Relaxed surfaces of BaO (Fm-3m)

Miller indices refer to the conventional cell with roughly a = 5.6 Å. A slab's termination, or an adsorbate's site, needn't be the most stable one. Unless it was free, the lattice is the bulk crystal's, which may come from another functional.

A (111) slab (10 Ba and 10 O atoms), relaxed in r2SCAN:
20
Lattice="3.9201 0 0 0 6.7899 0 0 0 31.8039" pbc="T T F"
Ba 0 6.444 8.201
O 1.96 0.711 9.298
O 0 4.759 9.797
Ba 0 2.432 10.836
Ba 1.96 5.703 11.317
O 1.96 3.276 12.498
O 0 6.761 12.882
Ba 1.96 1.214 14.228
Ba 0 4.533 14.377
O 0 2.263 15.902
O 1.96 5.658 15.902
Ba 0 6.784 17.427
Ba 1.96 3.313 17.576
O 0 4.556 18.922
O 1.96 1.25 19.306
Ba 1.96 5.613 20.487
Ba 0 2.094 20.968
O 0 6.557 22.007
O 1.96 3.815 22.506
Ba 0 4.872 23.603

A (100) slab (8 Ba and 8 O atoms), relaxed in r2SCAN with the first 4 atoms held:
16
Lattice="3.9201 0 0 0 3.9201 0 0 0 35.2037" pbc="T T F"
O 0 0 16.216
Ba 1.96 1.96 16.216
Ba 0 0 18.988
O 1.96 1.96 18.988
Ba 0 0 7.934
O 1.96 1.96 8.077
O 0 0 10.571
Ba 1.96 1.96 10.663
Ba 0 0 13.451
O 1.96 1.96 13.489
O 0 0 21.715
Ba 1.96 1.96 21.753
Ba 0 0 24.541
O 1.96 1.96 24.633
O 0 0 27.127
Ba 1.96 1.96 27.27
